Relaxed structures from a DFT study of an adlayer of cod on Rh(111)

They can include metastable forms and reference structures, such as a clean host or a free molecule. Learned potentials proposed many of the starting structures, and made any amorphous part.

A slab (C40H60Rh100), relaxed in rev-vdW-DF2 with the first 50 atoms held:
200
Lattice="13.4753 0 0 -6.7377 11.67 0 0 0 27.5" pbc="T T F"
Rh 0 1.556 6
Rh 2.695 1.556 6
Rh 5.39 1.556 6
Rh 8.085 1.556 6
Rh 10.78 1.556 6
Rh -1.347 3.89 6
Rh 1.348 3.89 6
Rh 4.043 3.89 6
Rh 6.738 3.89 6
Rh 9.433 3.89 6
Rh -2.695 6.224 6
Rh 0 6.224 6
Rh 2.695 6.224 6
Rh 5.39 6.224 6
Rh 8.085 6.224 6
Rh -4.043 8.558 6
Rh -1.347 8.558 6
Rh 1.348 8.558 6
Rh 4.043 8.558 6
Rh 6.738 8.558 6
Rh -5.39 10.892 6
Rh -2.695 10.892 6
Rh 0 10.892 6
Rh 2.695 10.892 6
Rh 5.39 10.892 6
Rh 1.348 0.778 8.2
Rh 4.043 0.778 8.2
Rh 6.738 0.778 8.2
Rh 9.433 0.778 8.2
Rh 12.128 0.778 8.2
Rh 0 3.112 8.2
Rh 2.695 3.112 8.2
Rh 5.39 3.112 8.2
Rh 8.085 3.112 8.2
Rh 10.78 3.112 8.2
Rh -1.347 5.446 8.2
Rh 1.348 5.446 8.2
Rh 4.043 5.446 8.2
Rh 6.738 5.446 8.2
Rh 9.433 5.446 8.2
Rh -2.695 7.78 8.2
Rh 0 7.78 8.2
Rh 2.695 7.78 8.2
Rh 5.39 7.78 8.2
Rh 8.085 7.78 8.2
Rh -4.043 10.114 8.2
Rh -1.347 10.114 8.2
Rh 1.348 10.114 8.2
Rh 4.043 10.114 8.2
Rh 6.738 10.114 8.2
Rh 2.7 0.009 10.37
Rh 1.351 2.33 10.373
Rh 4.04 2.327 10.363
Rh 6.742 2.345 10.369
Rh 9.449 2.33 10.369
Rh 12.125 2.331 10.365
Rh -2.69 4.678 10.366
Rh 0.018 4.664 10.371
Rh 2.692 4.664 10.367
Rh 5.394 4.665 10.372
Rh 8.084 4.663 10.361
Rh -4.04 6.999 10.369
Rh -1.347 6.997 10.363
Rh 1.353 7.01 10.367
Rh 4.06 6.996 10.373
Rh 6.734 6.998 10.369
Rh -5.375 9.331 10.371
Rh -2.698 9.333 10.368
Rh 0.002 9.333 10.372
Rh 2.692 9.327 10.365
Rh 5.394 9.343 10.37
Rh -1.332 11.666 10.371
Rh 1.343 11.666 10.368
Rh 4.045 11.664 10.372
Rh 6.735 11.662 10.364
Rh 0.007 1.574 12.506
Rh 5.405 1.553 12.514
Rh 8.095 1.581 12.516
Rh -1.338 3.915 12.515
Rh 4.05 3.907 12.504
Rh 9.446 3.887 12.51
Rh 0.014 6.223 12.515
Rh 2.703 6.245 12.514
Rh 8.092 6.237 12.505
Rh -1.34 8.572 12.511
Rh 4.058 8.557 12.519
Rh 6.748 8.579 12.519
Rh -5.375 10.892 12.516
Rh -2.682 10.915 12.52
Rh 2.701 10.911 12.507
Rh 10.817 1.562 12.65
Rh -2.709 6.229 12.637
Rh -4.001 8.566 12.648
Rh 1.327 8.56 12.647
Rh 2.679 1.561 12.656
Rh 1.386 3.894 12.664
Rh 6.728 3.895 12.653
Rh 5.435 6.231 12.672
Rh 0.034 10.894 12.664
Rh 5.373 10.898 12.651
C 11.528 1.194 14.633
C -3.36 8.127 14.646
C 0.792 10.517 14.631
H -0.976 1.728 14.733
C 2.27 2.026 14.695
C 2.06 3.495 14.66
C 6.277 4.305 14.691
C 6.063 5.773 14.678
C -3.167 6.657 14.667
C 1.003 9.05 14.693
H 1.765 11.059 14.697
C 4.988 11.394 14.686
H 3.022 4.038 14.781
H -2.397 8.649 14.817
H 3.143 8.645 14.822
H 5.335 3.762 14.902
H 9.359 6.133 14.891
H 7.017 6.304 14.857
H 7.119 11.001 14.924
H 1.335 1.503 14.956
H 4.402 1.682 14.977
H 0.079 8.535 15.01
H 4.051 10.883 14.962
H 3.961 6.121 15.132
H 8.016 8.474 15.121
H 6.288 0.518 15.205
H 7.575 2.666 15.212
H 10.293 2.882 15.168
H -1.898 4.995 15.191
H 0.816 5.169 15.212
H -1.079 6.564 15.246
H 8.357 4.249 15.304
C 2.223 8.504 15.433
H -4.389 9.847 15.435
H 3.365 0.361 15.519
H 9.536 1.315 15.483
C 3.446 1.462 15.493
C 10.494 1.861 15.539
H 0.043 3.596 15.457
C 7.414 3.715 15.521
C -2.03 6.052 15.484
C 4.955 6.369 15.547
H 2.104 7.412 15.547
H 5.035 7.469 15.515
C -4.46 8.748 15.508
H 6.055 9.736 15.549
C 6.17 10.832 15.474
C 1.001 4.136 15.557
H -1.151 10.607 15.596
C -0.206 11.179 15.581
H 2.786 10.214 16.633
H -0.083 0.835 16.75
C 2.491 9.167 16.805
C 3.557 2.029 16.932
H 3.859 3.085 16.852
C 6.342 11.458 16.881
H 8.091 0.114 16.959
C 10.95 1.977 17.022
H 11.966 2.409 17.032
H 4.696 4.817 17.03
C 4.988 5.878 17.018
C -2.277 6.107 17.017
H 8.766 7.255 17.045
C -4.388 8.304 16.993
C 0.346 11.337 17.027
C 7.155 3.724 17.055
C 1.41 4.205 17.058
H 2.42 4.645 17.117
H 6.16 3.284 17.24
H -3.289 5.717 17.217
H 3.367 8.67 17.256
H 4.378 1.499 17.446
H -6.295 10.943 17.38
H 10.295 2.713 17.519
H 7.885 3.042 17.521
H -1.571 5.412 17.501
H 6.453 0.405 17.55
H 0.733 4.92 17.555
H 4.212 6.427 17.581
C -2.095 7.486 17.583
C -3.019 8.456 17.578
H -5.127 8.894 17.563
C 2.295 1.932 17.728
C 7.267 5.081 17.693
C 6.321 6.031 17.68
C 1.322 9.112 17.735
C 5.11 11.391 17.727
C 10.913 0.681 17.783
C 1.355 2.887 17.777
C 0.381 10.063 17.825
H -1.097 7.717 17.963
H -2.747 9.447 17.962
H 6.536 6.997 18.149
H 8.218 5.305 18.187
H 2.12 0.995 18.268
H 1.218 8.209 18.348
H 4.949 10.471 18.3
H 10.027 0.506 18.404
H 0.452 2.691 18.365
H -0.456 9.903 18.511

A slab (C40H60Rh100), relaxed in rev-vdW-DF2 with the first 50 atoms held:
200
Lattice="13.4753 0 0 -6.7377 11.67 0 0 0 27.5" pbc="T T F"
Rh 0 1.556 6
Rh 2.695 1.556 6
Rh 5.39 1.556 6
Rh 8.085 1.556 6
Rh 10.78 1.556 6
Rh -1.347 3.89 6
Rh 1.348 3.89 6
Rh 4.043 3.89 6
Rh 6.738 3.89 6
Rh 9.433 3.89 6
Rh -2.695 6.224 6
Rh 0 6.224 6
Rh 2.695 6.224 6
Rh 5.39 6.224 6
Rh 8.085 6.224 6
Rh -4.043 8.558 6
Rh -1.347 8.558 6
Rh 1.348 8.558 6
Rh 4.043 8.558 6
Rh 6.738 8.558 6
Rh -5.39 10.892 6
Rh -2.695 10.892 6
Rh 0 10.892 6
Rh 2.695 10.892 6
Rh 5.39 10.892 6
Rh 1.348 0.778 8.2
Rh 4.043 0.778 8.2
Rh 6.738 0.778 8.2
Rh 9.433 0.778 8.2
Rh 12.128 0.778 8.2
Rh 0 3.112 8.2
Rh 2.695 3.112 8.2
Rh 5.39 3.112 8.2
Rh 8.085 3.112 8.2
Rh 10.78 3.112 8.2
Rh -1.347 5.446 8.2
Rh 1.348 5.446 8.2
Rh 4.043 5.446 8.2
Rh 6.738 5.446 8.2
Rh 9.433 5.446 8.2
Rh -2.695 7.78 8.2
Rh 0 7.78 8.2
Rh 2.695 7.78 8.2
Rh 5.39 7.78 8.2
Rh 8.085 7.78 8.2
Rh -4.043 10.114 8.2
Rh -1.347 10.114 8.2
Rh 1.348 10.114 8.2
Rh 4.043 10.114 8.2
Rh 6.738 10.114 8.2
Rh -2.689 4.671 10.347
Rh 10.784 0.021 10.386
Rh 1.349 2.345 10.37
Rh 4.055 2.329 10.374
Rh 6.733 2.334 10.364
Rh 9.443 2.321 10.369
Rh 12.124 2.324 10.385
Rh 0.003 4.666 10.371
Rh 2.69 4.662 10.361
Rh 5.387 4.683 10.377
Rh 8.09 4.664 10.352
Rh -4.043 7.013 10.369
Rh -1.333 7 10.365
Rh 1.344 7 10.365
Rh 4.049 6.991 10.373
Rh 6.728 6.997 10.373
Rh -5.389 9.335 10.371
Rh -2.702 9.331 10.36
Rh -0.005 9.347 10.371
Rh 2.697 9.336 10.362
Rh 5.392 9.343 10.352
Rh -6.721 11.667 10.371
Rh -4.048 11.668 10.369
Rh -1.345 11.665 10.371
Rh 1.339 11.666 10.359
Rh 0.025 1.549 12.518
Rh 2.703 1.569 12.517
Rh 8.091 1.566 12.499
Rh -1.351 3.881 12.515
Rh 4.053 3.887 12.516
Rh 6.741 3.893 12.507
Rh 9.433 3.903 12.511
Rh -2.692 6.23 12.509
Rh 2.709 6.236 12.508
Rh 8.1 6.221 12.513
Rh -1.342 8.546 12.513
Rh 1.339 8.567 12.52
Rh 4.032 8.577 12.516
Rh 6.727 8.574 12.508
Rh -2.692 10.899 12.498
Rh 2.686 10.878 12.518
Rh 5.405 10.897 12.519
Rh 5.429 1.559 12.642
Rh 1.375 3.914 12.64
Rh -4.056 8.552 12.637
Rh 0.002 6.196 12.651
Rh -5.354 10.878 12.69
Rh -0.022 10.897 12.688
Rh 10.78 1.57 12.802
Rh 5.399 6.233 12.792
C 5.911 1.148 14.678
C 1.294 4.586 14.662
C 0.149 5.53 14.67
C -4.397 8.937 14.69
C -4.704 10.389 14.687
C -0.607 11.349 14.704
C 10.299 1.069 14.817
C 10.971 2.327 14.829
H 9.314 3.748 14.836
C 5.686 5.68 14.845
H 7.872 5.662 14.832
C 5.337 7.061 14.777
H 9.206 1.145 14.935
H 6.846 1.694 14.904
H -0.804 5.003 14.867
H 2.242 5.121 14.859
H 6.185 7.761 14.866
H -1.564 10.814 14.864
H -3.793 10.999 14.85
H 3.781 1.41 15.025
H 8.179 8.353 14.951
H -2.252 8.737 14.977
H 12.029 2.287 15.111
H 0.517 2.587 15.067
H 4.865 5.012 15.139
H 3.752 8.519 15.122
H -0.573 7.492 15.198
H 3.707 10.616 15.216
H 0.6 0.225 15.271
H 1.181 7.324 15.32
H 4.764 2.835 15.375
C 10.222 3.5 15.431
H 0.596 9.691 15.373
H 6.767 10.222 15.447
H 1.439 11.237 15.398
H 5.229 11.513 15.358
C 4.742 1.735 15.469
H 2.212 2.823 15.485
C 1.225 3.313 15.508
H 7.121 4.201 15.516
H 10.841 4.412 15.453
C 7.02 5.299 15.452
C 0.227 6.802 15.512
H 3.31 6.836 15.483
H -3.196 7.331 15.481
C 4.134 7.565 15.533
C -3.192 8.437 15.482
C 0.471 10.761 15.612
C -5.833 10.881 15.585
C 4.15 11.568 15.555
H 7.28 7.045 16.69
H 8.939 2.378 16.771
C 7.136 5.966 16.848
C 9.761 3.105 16.866
C -3.133 8.978 16.934
H -2.931 10.059 16.876
H 4.435 0.278 17.037
C 4.729 1.337 16.968
C 0.795 3.577 16.973
H -0.266 3.869 16.968
C 0.07 6.546 17.038
C 4.559 7.784 17.016
H 5.449 8.44 17.016
C 10.62 0.054 17.079
C -5.467 10.946 17.095
C 0.171 10.873 17.139
H 9.529 0.099 17.213
H -0.823 5.915 17.195
H -4.509 11.485 17.194
H -0.827 10.444 17.325
H 9.349 3.994 17.369
H 8.046 5.599 17.351
H -2.269 8.515 17.44
H 3.939 1.922 17.472
H 0.859 2.625 17.528
H -0.14 7.515 17.522
H 3.756 8.342 17.526
C 1.616 4.636 17.639
H 4.221 10.803 17.58
H -6.225 11.575 17.59
C 6.998 0.589 17.719
C 11.264 1.243 17.749
C 6.045 1.529 17.652
C 10.883 2.529 17.688
C 5.934 5.738 17.718
C 1.29 5.936 17.665
C -4.381 8.75 17.727
H 0.89 10.217 17.66
C 4.839 6.513 17.781
C -5.406 9.612 17.786
H 6.244 2.511 18.093
H 2.568 4.322 18.082
H 1.981 6.64 18.138
H 7.927 0.845 18.24
H 11.477 3.254 18.255
H 5.944 4.832 18.335
H -4.464 7.798 18.261
H 12.142 1.02 18.366
H 7.187 9.326 18.37
H 4.041 6.181 18.451

A slab (C48H72Rh100), relaxed in rev-vdW-DF2 with the first 50 atoms held:
220
Lattice="13.4753 0 0 -6.7377 11.67 0 0 0 27.5" pbc="T T F"
Rh 0 1.556 6
Rh 2.695 1.556 6
Rh 5.39 1.556 6
Rh 8.085 1.556 6
Rh 10.78 1.556 6
Rh -1.347 3.89 6
Rh 1.348 3.89 6
Rh 4.043 3.89 6
Rh 6.738 3.89 6
Rh 9.433 3.89 6
Rh -2.695 6.224 6
Rh 0 6.224 6
Rh 2.695 6.224 6
Rh 5.39 6.224 6
Rh 8.085 6.224 6
Rh -4.043 8.558 6
Rh -1.347 8.558 6
Rh 1.348 8.558 6
Rh 4.043 8.558 6
Rh 6.738 8.558 6
Rh -5.39 10.892 6
Rh -2.695 10.892 6
Rh 0 10.892 6
Rh 2.695 10.892 6
Rh 5.39 10.892 6
Rh 1.348 0.778 8.2
Rh 4.043 0.778 8.2
Rh 6.738 0.778 8.2
Rh 9.433 0.778 8.2
Rh 12.128 0.778 8.2
Rh 0 3.112 8.2
Rh 2.695 3.112 8.2
Rh 5.39 3.112 8.2
Rh 8.085 3.112 8.2
Rh 10.78 3.112 8.2
Rh -1.347 5.446 8.2
Rh 1.348 5.446 8.2
Rh 4.043 5.446 8.2
Rh 6.738 5.446 8.2
Rh 9.433 5.446 8.2
Rh -2.695 7.78 8.2
Rh 0 7.78 8.2
Rh 2.695 7.78 8.2
Rh 5.39 7.78 8.2
Rh 8.085 7.78 8.2
Rh -4.043 10.114 8.2
Rh -1.347 10.114 8.2
Rh 1.348 10.114 8.2
Rh 4.043 10.114 8.2
Rh 6.738 10.114 8.2
Rh 0.011 0.003 10.38
Rh 8.085 0.011 10.379
Rh 10.793 0.007 10.351
Rh -1.337 2.334 10.37
Rh 1.345 2.316 10.368
Rh 4.039 2.342 10.385
Rh 6.747 2.324 10.361
Rh 9.431 2.339 10.37
Rh -2.688 4.658 10.382
Rh 0.001 4.66 10.367
Rh 2.709 4.662 10.376
Rh 5.377 4.665 10.389
Rh 8.083 4.669 10.355
Rh -4.039 7.006 10.358
Rh -1.343 7.006 10.357
Rh 1.349 7.008 10.36
Rh 4.042 7.014 10.352
Rh 6.731 7.016 10.371
Rh -5.395 9.347 10.378
Rh -2.689 9.343 10.371
Rh 0.016 9.334 10.385
Rh 2.693 9.341 10.366
Rh 5.393 9.337 10.371
Rh -4.034 11.657 10.397
Rh -1.357 11.659 10.364
Rh 2.694 1.515 12.529
Rh 5.383 1.539 12.515
Rh 10.772 1.558 12.502
Rh 1.366 3.883 12.499
Rh 6.711 3.905 12.495
Rh -2.694 6.211 12.505
Rh 0.007 6.228 12.501
Rh 2.702 6.215 12.502
Rh 5.37 6.244 12.514
Rh 8.075 6.232 12.503
Rh -4.054 8.53 12.512
Rh 0.029 10.922 12.512
Rh 2.684 10.946 12.507
Rh 5.399 10.917 12.494
Rh -1.313 3.908 12.644
Rh 9.427 3.89 12.595
Rh -1.357 8.524 12.578
Rh 4.013 8.601 12.611
Rh -5.379 10.848 12.645
Rh -0.036 1.583 12.685
Rh 8.06 1.618 12.731
Rh 1.375 8.507 12.665
Rh 6.696 8.562 12.659
Rh -2.617 10.853 12.723
Rh 4.021 3.865 12.824
C 9.215 3.497 14.649
C -1.488 8.76 14.648
C 3.438 8.937 14.609
H -4.431 9.241 14.624
C -5.323 9.906 14.585
H 3.008 11.07 14.597
C -0.404 2.24 14.71
C 8.058 2.587 14.668
H 7.144 3.206 14.713
C -0.899 3.632 14.692
H 0.896 4.841 14.743
C 2.025 8.528 14.702
C 6.944 9.086 14.707
C -2.017 10.139 14.715
C 4.713 4.032 14.818
H -0.143 11.197 14.789
H 0.671 2.196 14.943
H 10.124 2.956 14.932
C 3.397 3.525 14.901
H 9.754 5.566 14.927
H 7.547 7.036 14.933
H -0.414 8.729 14.861
H 3.73 1.401 14.955
H 5.479 3.261 14.962
H -1.967 6.692 15.019
H 1.386 9.388 14.974
H 6.085 9.687 15.023
H 4.675 10.662 14.993
H -1.907 3.716 15.109
H 6.022 5.678 15.098
H 4.132 8.213 15.064
C 3.646 10.326 15.149
H 2.627 4.253 15.166
H -3.009 10.176 15.17
H -4.282 11.659 15.162
H 8.061 5.193 15.264
H 4.308 6.084 15.313
H 2.417 6.507 15.341
H 0.729 0.087 15.391
H 12.479 0.274 15.368
H 8.43 0.563 15.383
C -0.01 4.658 15.354
C 9.089 4.819 15.394
H -0.545 5.615 15.396
H -3.278 7.794 15.402
C -1.063 11.079 15.41
H 5.242 0.414 15.493
H 11.197 1.462 15.466
C 5.068 5.311 15.498
H 0.74 7.007 15.507
C -2.184 7.684 15.456
C 7.046 7.818 15.532
C -5.151 11.096 15.512
C 12.28 1.319 15.62
C 3.272 2.186 15.584
C 1.771 7.356 15.623
H 2.222 1.908 15.73
H 6.026 7.478 15.737
C 8.001 1.505 15.752
H 6.943 1.304 15.949
H 0.1 9.734 16.617
C 3.267 10.441 16.65
H 1.079 3.356 16.688
H -4.624 8.202 16.677
H 2.17 10.416 16.735
H 5.078 2.3 16.792
C 0.438 4.244 16.778
C -0.596 10.563 16.804
H 9.745 2.087 16.91
C 9.453 4.765 16.902
H -0.604 7.621 16.924
C -1.703 7.673 16.936
C 7.808 7.917 16.875
C 3.992 2.217 16.964
H 10.383 4.187 16.999
C 5.244 5.054 17.02
C -4.905 10.81 17.018
H 3.601 11.419 17.02
C -0.828 1.485 17.126
C 8.689 1.838 17.096
H 6.039 4.301 17.117
C 1.977 7.702 17.133
H -4.003 10.189 17.081
H 0.27 1.391 17.202
H 1.074 5.039 17.191
H 9.693 5.789 17.221
H 7.829 6.907 17.312
H -0.016 11.361 17.296
H -2.043 6.737 17.404
H 1.264 8.501 17.395
H 2.103 0.107 17.473
H 3.825 1.256 17.476
H 5.638 5.978 17.476
C 3.877 9.342 17.452
C 3.342 8.123 17.606
H 12.233 0.617 17.66
H 8.684 0.917 17.701
C -0.694 3.944 17.706
H 1.661 6.823 17.718
C -1.67 10.085 17.731
C -1.267 2.738 17.833
C 3.525 3.36 17.817
C 8.395 4.218 17.811
C 4.036 4.6 17.795
C -2.148 8.832 17.785
C 7.204 8.877 17.843
C 8.044 2.929 17.888
H 4.869 9.536 17.855
C 7.499 10.183 17.861
H 3.923 7.383 18.163
H -1.101 4.78 18.285
H 7.858 4.939 18.435
H 3.553 5.346 18.435
H -2.106 10.831 18.404
H 11.361 2.639 18.519
H 2.656 3.17 18.457
H 6.461 8.48 18.543
H -2.951 8.626 18.502
H 7.228 2.639 18.56
H 6.985 10.827 18.58

A slab (C48H72Rh100), relaxed in rev-vdW-DF2 with the first 50 atoms held:
220
Lattice="13.4753 0 0 -6.7377 11.67 0 0 0 27.5" pbc="T T F"
Rh 0 1.556 6
Rh 2.695 1.556 6
Rh 5.39 1.556 6
Rh 8.085 1.556 6
Rh 10.78 1.556 6
Rh -1.347 3.89 6
Rh 1.348 3.89 6
Rh 4.043 3.89 6
Rh 6.738 3.89 6
Rh 9.433 3.89 6
Rh -2.695 6.224 6
Rh 0 6.224 6
Rh 2.695 6.224 6
Rh 5.39 6.224 6
Rh 8.085 6.224 6
Rh -4.043 8.558 6
Rh -1.347 8.558 6
Rh 1.348 8.558 6
Rh 4.043 8.558 6
Rh 6.738 8.558 6
Rh -5.39 10.892 6
Rh -2.695 10.892 6
Rh 0 10.892 6
Rh 2.695 10.892 6
Rh 5.39 10.892 6
Rh 1.348 0.778 8.2
Rh 4.043 0.778 8.2
Rh 6.738 0.778 8.2
Rh 9.433 0.778 8.2
Rh 12.128 0.778 8.2
Rh 0 3.112 8.2
Rh 2.695 3.112 8.2
Rh 5.39 3.112 8.2
Rh 8.085 3.112 8.2
Rh 10.78 3.112 8.2
Rh -1.347 5.446 8.2
Rh 1.348 5.446 8.2
Rh 4.043 5.446 8.2
Rh 6.738 5.446 8.2
Rh 9.433 5.446 8.2
Rh -2.695 7.78 8.2
Rh 0 7.78 8.2
Rh 2.695 7.78 8.2
Rh 5.39 7.78 8.2
Rh 8.085 7.78 8.2
Rh -4.043 10.114 8.2
Rh -1.347 10.114 8.2
Rh 1.348 10.114 8.2
Rh 4.043 10.114 8.2
Rh 6.738 10.114 8.2
Rh 5.391 4.663 10.349
Rh 6.739 7.007 10.344
Rh -4.044 11.665 10.345
Rh 4.048 11.663 10.343
Rh 0.001 0.013 10.387
Rh 5.384 0.015 10.387
Rh 8.082 0.003 10.364
Rh -1.328 2.331 10.369
Rh 1.337 2.341 10.379
Rh 4.046 2.331 10.37
Rh 6.729 2.319 10.378
Rh 9.434 2.337 10.367
Rh -0.005 4.687 10.366
Rh 2.69 4.679 10.381
Rh 8.093 4.651 10.36
Rh 10.773 4.658 10.377
Rh -4.035 7.013 10.367
Rh -1.345 7 10.368
Rh 1.349 6.992 10.38
Rh 4.038 7.003 10.377
Rh -5.383 9.337 10.373
Rh -2.701 9.331 10.399
Rh -0.006 9.337 10.37
Rh 2.702 9.326 10.365
Rh 5.394 9.328 10.391
Rh 10.813 1.532 12.485
Rh 2.679 1.557 12.494
Rh -1.347 3.895 12.506
Rh 1.349 3.926 12.519
Rh 4.036 3.903 12.513
Rh 6.737 3.88 12.501
Rh -2.724 6.213 12.513
Rh 5.387 6.198 12.496
Rh 8.098 6.175 12.479
Rh 1.345 8.578 12.492
Rh -5.394 10.894 12.518
Rh -2.711 10.888 12.521
Rh 0.001 10.899 12.518
Rh 2.708 10.88 12.5
Rh 5.396 10.882 12.52
Rh 8.112 1.554 12.595
Rh 6.758 8.499 12.591
Rh -1.329 8.565 12.601
Rh 9.431 3.855 12.707
Rh -0.053 6.238 12.697
Rh 2.704 6.243 12.705
Rh 4.044 8.543 12.658
Rh -4.085 8.566 12.731
Rh 0.016 1.566 12.846
Rh 5.373 1.575 12.83
H 9.829 0.169 14.623
C 8.54 1.899 14.624
H 5.893 6.288 14.641
C 7.237 8.01 14.587
H -3.426 11.661 14.629
C 9.426 3.089 14.698
C -0.621 6.774 14.695
C 2.902 6.946 14.724
C 3.823 8.106 14.722
C -1.072 8.189 14.652
C 4.857 2.335 14.82
C -0.105 2.377 14.846
H 3.768 2.51 14.777
H 10.487 2.799 14.821
H -2.582 5.902 14.77
H 7.608 5.906 14.805
C 8.678 8.296 14.752
C 0.238 0.996 14.903
C 5.224 0.961 14.868
H 1.871 7.284 14.885
H -2.14 8.284 14.902
H 2.548 9.818 14.906
H 7.539 2.147 14.971
H -4.241 7.378 15.008
H 4.824 7.819 15.046
H 6.593 8.805 15.005
H 1.307 0.797 15.073
H -1.157 2.599 15.068
H 1.861 3.197 15.071
C 6.843 6.646 15.106
H -0.37 10.205 15.052
H 0.36 6.656 15.175
C 9.023 0.609 15.254
H 6.22 0.752 15.277
H 0.578 4.397 15.283
H 0.817 8.952 15.309
H 1.462 11.546 15.269
C -2.561 11.664 15.331
H 11.769 0.267 15.411
H 5.49 4.329 15.363
H -1.335 4.835 15.417
H 2.775 4.884 15.364
C -1.644 5.891 15.372
C -0.245 9.181 15.445
H -4.875 10.354 15.378
H -2.169 10.646 15.354
H 6.283 10.684 15.42
C 0.849 3.351 15.485
C 3.349 9.33 15.482
H 9.492 5.092 15.552
H 4.336 5.639 15.623
H 4.17 10.054 15.555
C 12.817 0.067 15.671
H 7.96 4.271 15.743
C 3.259 5.816 15.682
C 5.527 3.306 15.752
C 9.043 4.115 15.764
C -4.535 9.383 15.772
H 6.577 3.047 15.909
H -3.458 9.464 15.954
H 3.019 1.322 16.541
H 10.46 1.484 16.568
C 6.623 6.617 16.64
C 3.635 0.429 16.718
C 9.606 0.803 16.665
H -2.601 7.335 16.66
H 1.917 8.341 16.734
C -1.986 6.432 16.787
H 6.085 5.691 16.886
H 5.922 7.435 16.868
C 2.771 9.011 16.881
C 0.909 3.074 17.02
H 3.746 3.284 16.996
C -0.604 9.193 16.962
H 7.139 9.231 16.976
H 3.273 11.522 17.034
C 4.836 3.221 17.145
C -5.249 9.143 17.132
H -1.692 9.365 17.052
H -3.772 11.324 17.111
C 13.042 0.267 17.206
H 1.574 2.211 17.177
H 10.501 3.321 17.158
C 9.466 3.694 17.198
C 2.868 6.063 17.173
H 1.816 6.389 17.198
H -2.618 5.701 17.301
H 2.36 9.933 17.321
H 0.651 0.186 17.392
H -0.117 10.072 17.415
H 1.379 3.934 17.515
C 7.818 6.716 17.541
C 8.622 1.379 17.625
C 4.674 0.762 17.744
C -0.393 2.77 17.7
H 5.122 4.109 17.732
H 2.901 5.092 17.684
C -0.813 6.758 17.659
C -0.228 7.962 17.748
H 5.836 11.089 17.732
C 12.523 1.554 17.799
C 8.558 2.696 17.85
H 9.493 4.592 17.829
C 8.521 7.829 17.778
C 3.702 8.344 17.834
H -4.968 9.956 17.822
C 5.182 1.986 17.935
C 3.733 7.012 17.958
H 7.904 0.702 18.1
H 8.091 5.806 18.078
H -0.907 3.608 18.185
H -0.417 5.948 18.282
H 11.599 1.474 18.378
H 4.383 8.964 18.429
H -1.711 11.615 18.382
H 7.793 3.098 18.523
H -4.113 7.786 18.479
H 0.602 8.072 18.454
H 5.925 2.111 18.726
H 4.446 6.563 18.659
